Relaxed structures from a DFT study of HCN adsorbed on N-terminated ε-TaN(10-11)

They can include metastable forms and reference structures, such as a clean host or a free molecule. Learned potentials proposed many of the starting structures, and made any amorphous part.

A slab (CHN49Ta48), relaxed in rev-vdW-DF2 with the first 56 atoms held:
99
Lattice="10.7408 0 0 0 10.4199 0 0 0 25" pbc="T T F"
N 3.712 1.023 6
N 9.083 3.628 6
N 3.712 6.233 6
N 9.083 8.838 6
Ta 5.541 0 6.553
Ta 0.17 2.605 6.553
Ta 5.541 5.21 6.553
Ta 0.17 7.815 6.553
Ta 2.224 0 6.961
N 7.594 0.559 6.961
Ta 7.594 2.605 6.961
N 2.224 3.164 6.961
Ta 2.224 5.21 6.961
N 7.594 5.769 6.961
Ta 7.594 7.815 6.961
N 2.224 8.374 6.961
Ta 9.648 0 7.369
Ta 4.277 2.605 7.369
Ta 9.648 5.21 7.369
Ta 4.277 7.815 7.369
N 0.735 1.023 7.922
N 6.106 3.628 7.922
N 0.735 6.233 7.922
N 6.106 8.838 7.922
N 5.292 1.023 8.447
N 10.662 3.628 8.447
N 5.292 6.233 8.447
N 10.662 8.838 8.447
Ta 7.12 0 9
Ta 1.75 2.605 9
Ta 7.12 5.21 9
Ta 1.75 7.815 9
Ta 3.803 0 9.408
N 9.174 0.559 9.408
Ta 9.174 2.605 9.408
N 3.803 3.164 9.408
Ta 3.803 5.21 9.408
N 9.174 5.769 9.408
Ta 9.174 7.815 9.408
N 3.803 8.374 9.408
Ta 0.486 0 9.816
Ta 5.857 2.605 9.816
Ta 0.486 5.21 9.816
Ta 5.857 7.815 9.816
N 2.315 1.023 10.369
N 7.685 3.628 10.369
N 2.315 6.233 10.369
N 7.685 8.838 10.369
N 6.872 1.023 10.894
N 1.501 3.628 10.894
N 6.872 6.233 10.894
N 1.501 8.838 10.894
Ta 8.7 0 11.447
Ta 3.33 2.605 11.447
Ta 8.7 5.21 11.447
Ta 3.33 7.815 11.447
Ta 0.014 2.599 11.844
Ta 0.018 7.809 11.85
Ta 5.404 10.392 11.84
N 0.013 0.555 11.853
N 5.375 3.155 11.874
Ta 5.381 5.202 11.868
N 0.012 5.767 11.858
N 5.382 8.355 11.852
Ta 7.429 2.608 12.273
Ta 2.065 5.225 12.271
Ta 7.438 7.803 12.257
Ta 2.07 10.41 12.27
N 3.935 1.01 12.812
N 9.279 3.629 12.796
N 3.884 6.249 12.795
N 9.267 8.84 12.793
N 8.42 1.014 13.331
N 3.037 3.617 13.307
N 8.423 6.212 13.324
N 3.07 8.832 13.378
Ta 10.339 0.036 13.925
Ta 10.36 5.235 13.944
Ta 4.977 7.8 13.927
Ta 4.982 2.602 13.972
Ta 6.907 10.36 14.227
N 1.582 0.55 14.29
N 7.005 3.225 14.323
Ta 6.868 5.232 14.265
N 1.617 5.839 14.308
Ta 1.478 7.84 14.257
N 7 8.335 14.321
Ta 1.523 2.615 14.359
Ta 3.702 0.135 14.647
Ta 9.105 2.655 14.602
Ta 9.093 7.844 14.591
Ta 3.681 5.153 14.65
N 5.528 0.938 15.124
N 10.72 3.602 15.185
N 5.351 6.157 15.154
N 10.723 8.806 15.159
N 3.261 2.065 15.415
C 3.688 3.332 15.837
H 4.136 3.354 16.849

A slab (CHN49Ta48), relaxed in rev-vdW-DF2 with the first 56 atoms held:
99
Lattice="10.7408 0 0 0 10.4199 0 0 0 25" pbc="T T F"
N 3.712 1.023 6
N 9.083 3.628 6
N 3.712 6.233 6
N 9.083 8.838 6
Ta 5.541 0 6.553
Ta 0.17 2.605 6.553
Ta 5.541 5.21 6.553
Ta 0.17 7.815 6.553
Ta 2.224 0 6.961
N 7.594 0.559 6.961
Ta 7.594 2.605 6.961
N 2.224 3.164 6.961
Ta 2.224 5.21 6.961
N 7.594 5.769 6.961
Ta 7.594 7.815 6.961
N 2.224 8.374 6.961
Ta 9.648 0 7.369
Ta 4.277 2.605 7.369
Ta 9.648 5.21 7.369
Ta 4.277 7.815 7.369
N 0.735 1.023 7.922
N 6.106 3.628 7.922
N 0.735 6.233 7.922
N 6.106 8.838 7.922
N 5.292 1.023 8.447
N 10.662 3.628 8.447
N 5.292 6.233 8.447
N 10.662 8.838 8.447
Ta 7.12 0 9
Ta 1.75 2.605 9
Ta 7.12 5.21 9
Ta 1.75 7.815 9
Ta 3.803 0 9.408
N 9.174 0.559 9.408
Ta 9.174 2.605 9.408
N 3.803 3.164 9.408
Ta 3.803 5.21 9.408
N 9.174 5.769 9.408
Ta 9.174 7.815 9.408
N 3.803 8.374 9.408
Ta 0.486 0 9.816
Ta 5.857 2.605 9.816
Ta 0.486 5.21 9.816
Ta 5.857 7.815 9.816
N 2.315 1.023 10.369
N 7.685 3.628 10.369
N 2.315 6.233 10.369
N 7.685 8.838 10.369
N 6.872 1.023 10.894
N 1.501 3.628 10.894
N 6.872 6.233 10.894
N 1.501 8.838 10.894
Ta 8.7 0 11.447
Ta 3.33 2.605 11.447
Ta 8.7 5.21 11.447
Ta 3.33 7.815 11.447
Ta 5.383 5.212 11.843
Ta 0.03 7.785 11.848
N 0.009 0.553 11.862
Ta 0.008 2.596 11.862
N 5.382 3.17 11.852
N 0.011 5.745 11.86
N 5.385 8.382 11.865
Ta 5.391 10.419 11.857
Ta 7.435 2.621 12.267
Ta 2.065 5.2 12.259
Ta 7.438 7.822 12.278
Ta 2.066 10.413 12.267
N 3.905 1.026 12.798
N 9.245 3.636 12.807
N 3.899 6.241 12.794
N 9.297 8.821 12.808
N 8.416 1 13.294
N 3.04 3.606 13.332
N 8.423 6.218 13.334
N 3.052 8.817 13.333
Ta 4.982 2.637 13.944
Ta 10.342 5.173 13.936
Ta 4.988 7.875 13.942
Ta 10.336 10.391 13.947
Ta 1.519 7.765 14.242
N 1.624 0.593 14.319
Ta 1.477 2.608 14.263
N 6.954 3.265 14.26
Ta 6.838 5.247 14.25
N 1.626 5.75 14.315
N 7.042 8.43 14.374
Ta 6.955 0.071 14.468
Ta 3.736 0.052 14.606
Ta 3.722 5.256 14.589
Ta 9.098 7.809 14.61
Ta 9.013 2.5 14.67
N 0.049 8.705 15.134
N 5.299 1.04 15.188
N 10.721 3.523 15.163
N 5.349 6.215 15.163
C 9.093 0.409 15.731
N 7.989 1.233 15.91
H 9.518 10.376 16.643

A slab (CHN49Ta48), relaxed in rev-vdW-DF2 with the first 56 atoms held:
99
Lattice="10.7408 0 0 0 10.4199 0 0 0 25" pbc="T T F"
N 3.712 1.023 6
N 9.083 3.628 6
N 3.712 6.233 6
N 9.083 8.838 6
Ta 5.541 0 6.553
Ta 0.17 2.605 6.553
Ta 5.541 5.21 6.553
Ta 0.17 7.815 6.553
Ta 2.224 0 6.961
N 7.594 0.559 6.961
Ta 7.594 2.605 6.961
N 2.224 3.164 6.961
Ta 2.224 5.21 6.961
N 7.594 5.769 6.961
Ta 7.594 7.815 6.961
N 2.224 8.374 6.961
Ta 9.648 0 7.369
Ta 4.277 2.605 7.369
Ta 9.648 5.21 7.369
Ta 4.277 7.815 7.369
N 0.735 1.023 7.922
N 6.106 3.628 7.922
N 0.735 6.233 7.922
N 6.106 8.838 7.922
N 5.292 1.023 8.447
N 10.662 3.628 8.447
N 5.292 6.233 8.447
N 10.662 8.838 8.447
Ta 7.12 0 9
Ta 1.75 2.605 9
Ta 7.12 5.21 9
Ta 1.75 7.815 9
Ta 3.803 0 9.408
N 9.174 0.559 9.408
Ta 9.174 2.605 9.408
N 3.803 3.164 9.408
Ta 3.803 5.21 9.408
N 9.174 5.769 9.408
Ta 9.174 7.815 9.408
N 3.803 8.374 9.408
Ta 0.486 0 9.816
Ta 5.857 2.605 9.816
Ta 0.486 5.21 9.816
Ta 5.857 7.815 9.816
N 2.315 1.023 10.369
N 7.685 3.628 10.369
N 2.315 6.233 10.369
N 7.685 8.838 10.369
N 6.872 1.023 10.894
N 1.501 3.628 10.894
N 6.872 6.233 10.894
N 1.501 8.838 10.894
Ta 8.7 0 11.447
Ta 3.33 2.605 11.447
Ta 8.7 5.21 11.447
Ta 3.33 7.815 11.447
Ta 5.383 0.002 11.841
N 5.377 8.381 11.85
N 0.012 0.539 11.856
Ta 0.031 2.579 11.851
N 5.387 3.172 11.865
Ta 5.386 5.212 11.859
N 0.005 5.756 11.871
Ta 0.007 7.802 11.863
Ta 7.444 2.608 12.282
Ta 2.059 5.203 12.275
Ta 7.429 7.839 12.258
Ta 2.067 10.407 12.258
N 3.898 1.029 12.794
N 9.303 3.612 12.828
N 3.901 6.237 12.803
N 9.244 8.853 12.79
N 8.415 0.997 13.32
N 3.056 3.607 13.336
N 8.398 6.226 13.278
N 3.042 8.814 13.33
Ta 4.987 2.66 13.945
Ta 4.985 7.844 13.941
Ta 10.342 10.376 13.923
Ta 10.331 5.176 14.008
Ta 1.525 2.539 14.242
Ta 6.836 0.03 14.254
N 1.628 0.528 14.313
N 1.631 5.797 14.336
Ta 1.481 7.813 14.259
N 6.96 8.467 14.265
N 7.048 3.231 14.364
Ta 6.92 5.26 14.389
Ta 3.722 0.042 14.589
Ta 9.123 2.542 14.611
Ta 3.749 5.256 14.608
Ta 9.014 7.706 14.645
N 10.711 8.718 15.148
N 5.351 1.004 15.161
N 0.046 3.434 15.156
N 5.323 6.245 15.196
N 9.28 5.7 15.651
C 8.151 6.34 16.056
H 7.76 6.261 17.08

A slab (CHN49Ta48), relaxed in rev-vdW-DF2 with the first 56 atoms held:
99
Lattice="10.7408 0 0 0 10.4199 0 0 0 25" pbc="T T F"
N 3.712 1.023 6
N 9.083 3.628 6
N 3.712 6.233 6
N 9.083 8.838 6
Ta 5.541 0 6.553
Ta 0.17 2.605 6.553
Ta 5.541 5.21 6.553
Ta 0.17 7.815 6.553
Ta 2.224 0 6.961
N 7.594 0.559 6.961
Ta 7.594 2.605 6.961
N 2.224 3.164 6.961
Ta 2.224 5.21 6.961
N 7.594 5.769 6.961
Ta 7.594 7.815 6.961
N 2.224 8.374 6.961
Ta 9.648 0 7.369
Ta 4.277 2.605 7.369
Ta 9.648 5.21 7.369
Ta 4.277 7.815 7.369
N 0.735 1.023 7.922
N 6.106 3.628 7.922
N 0.735 6.233 7.922
N 6.106 8.838 7.922
N 5.292 1.023 8.447
N 10.662 3.628 8.447
N 5.292 6.233 8.447
N 10.662 8.838 8.447
Ta 7.12 0 9
Ta 1.75 2.605 9
Ta 7.12 5.21 9
Ta 1.75 7.815 9
Ta 3.803 0 9.408
N 9.174 0.559 9.408
Ta 9.174 2.605 9.408
N 3.803 3.164 9.408
Ta 3.803 5.21 9.408
N 9.174 5.769 9.408
Ta 9.174 7.815 9.408
N 3.803 8.374 9.408
Ta 0.486 0 9.816
Ta 5.857 2.605 9.816
Ta 0.486 5.21 9.816
Ta 5.857 7.815 9.816
N 2.315 1.023 10.369
N 7.685 3.628 10.369
N 2.315 6.233 10.369
N 7.685 8.838 10.369
N 6.872 1.023 10.894
N 1.501 3.628 10.894
N 6.872 6.233 10.894
N 1.501 8.838 10.894
Ta 8.7 0 11.447
Ta 3.33 2.605 11.447
Ta 8.7 5.21 11.447
Ta 3.33 7.815 11.447
Ta 0.01 2.601 11.841
Ta 0.017 7.807 11.847
Ta 5.391 10.401 11.847
N 0.009 0.562 11.857
N 5.376 3.152 11.865
Ta 5.388 5.196 11.86
N 0.013 5.766 11.858
N 5.383 8.361 11.853
Ta 7.425 2.6 12.282
Ta 2.07 5.224 12.271
Ta 7.439 7.811 12.259
Ta 2.061 10.418 12.269
N 3.906 1.003 12.808
N 9.28 3.624 12.801
N 3.896 6.242 12.787
N 9.272 8.84 12.791
N 8.407 0.997 13.34
N 3.062 3.622 13.302
N 8.415 6.212 13.334
N 3.047 8.81 13.328
Ta 10.347 0.038 13.93
Ta 10.367 5.214 13.948
Ta 4.976 7.803 13.925
Ta 4.932 2.594 13.962
N 1.647 0.556 14.333
N 6.996 3.196 14.329
Ta 6.866 5.213 14.26
N 1.61 5.83 14.315
Ta 1.471 7.832 14.26
N 7.004 8.397 14.309
Ta 6.854 10.406 14.259
Ta 1.601 2.6 14.422
Ta 9.123 2.644 14.609
Ta 9.088 7.856 14.591
Ta 3.709 10.398 14.602
Ta 3.662 5.178 14.659
N 5.388 6.184 15.124
N 5.361 0.931 15.16
N 10.73 3.598 15.192
N 10.723 8.8 15.163
N 3.083 2.913 15.735
C 4.248 3.586 15.93
H 4.928 3.352 16.761

A slab (CHN49Ta48), relaxed in rev-vdW-DF2 with the first 56 atoms held:
99
Lattice="10.7408 0 0 0 10.4199 0 0 0 25" pbc="T T F"
N 3.712 1.023 6
N 9.083 3.628 6
N 3.712 6.233 6
N 9.083 8.838 6
Ta 5.541 0 6.553
Ta 0.17 2.605 6.553
Ta 5.541 5.21 6.553
Ta 0.17 7.815 6.553
Ta 2.224 0 6.961
N 7.594 0.559 6.961
Ta 7.594 2.605 6.961
N 2.224 3.164 6.961
Ta 2.224 5.21 6.961
N 7.594 5.769 6.961
Ta 7.594 7.815 6.961
N 2.224 8.374 6.961
Ta 9.648 0 7.369
Ta 4.277 2.605 7.369
Ta 9.648 5.21 7.369
Ta 4.277 7.815 7.369
N 0.735 1.023 7.922
N 6.106 3.628 7.922
N 0.735 6.233 7.922
N 6.106 8.838 7.922
N 5.292 1.023 8.447
N 10.662 3.628 8.447
N 5.292 6.233 8.447
N 10.662 8.838 8.447
Ta 7.12 0 9
Ta 1.75 2.605 9
Ta 7.12 5.21 9
Ta 1.75 7.815 9
Ta 3.803 0 9.408
N 9.174 0.559 9.408
Ta 9.174 2.605 9.408
N 3.803 3.164 9.408
Ta 3.803 5.21 9.408
N 9.174 5.769 9.408
Ta 9.174 7.815 9.408
N 3.803 8.374 9.408
Ta 0.486 0 9.816
Ta 5.857 2.605 9.816
Ta 0.486 5.21 9.816
Ta 5.857 7.815 9.816
N 2.315 1.023 10.369
N 7.685 3.628 10.369
N 2.315 6.233 10.369
N 7.685 8.838 10.369
N 6.872 1.023 10.894
N 1.501 3.628 10.894
N 6.872 6.233 10.894
N 1.501 8.838 10.894
Ta 8.7 0 11.447
Ta 3.33 2.605 11.447
Ta 8.7 5.21 11.447
Ta 3.33 7.815 11.447
Ta 0.017 2.599 11.845
Ta 5.394 5.19 11.847
Ta 0.011 7.809 11.841
N 0.012 0.557 11.857
N 5.383 3.15 11.851
N 0.01 5.771 11.855
N 5.374 8.364 11.873
Ta 5.387 10.407 11.865
Ta 2.067 0.015 12.271
Ta 7.44 2.6 12.256
Ta 2.063 5.208 12.269
Ta 7.425 7.811 12.277
N 3.889 1.027 12.799
N 9.273 3.632 12.791
N 3.912 6.22 12.812
N 9.28 8.836 12.797
N 8.417 1.006 13.327
N 3.049 3.607 13.329
N 8.412 6.214 13.333
N 3.062 8.838 13.308
Ta 10.361 0.019 13.942
Ta 4.979 2.594 13.92
Ta 10.342 5.251 13.93
Ta 4.941 7.795 14.003
Ta 6.873 5.178 14.25
Ta 6.872 0.013 14.258
N 1.604 0.628 14.312
Ta 1.471 2.627 14.261
N 7.007 3.169 14.306
N 1.635 5.785 14.323
N 7.01 8.415 14.319
Ta 1.561 7.823 14.356
Ta 9.091 2.644 14.59
Ta 3.717 5.194 14.603
Ta 9.117 7.86 14.606
Ta 3.659 10.385 14.665
N 5.382 0.982 15.115
N 10.724 3.599 15.161
N 5.392 6.099 15.159
N 10.729 8.814 15.177
N 4.423 8.832 15.722
C 3.203 8.171 15.755
H 2.989 7.694 16.738
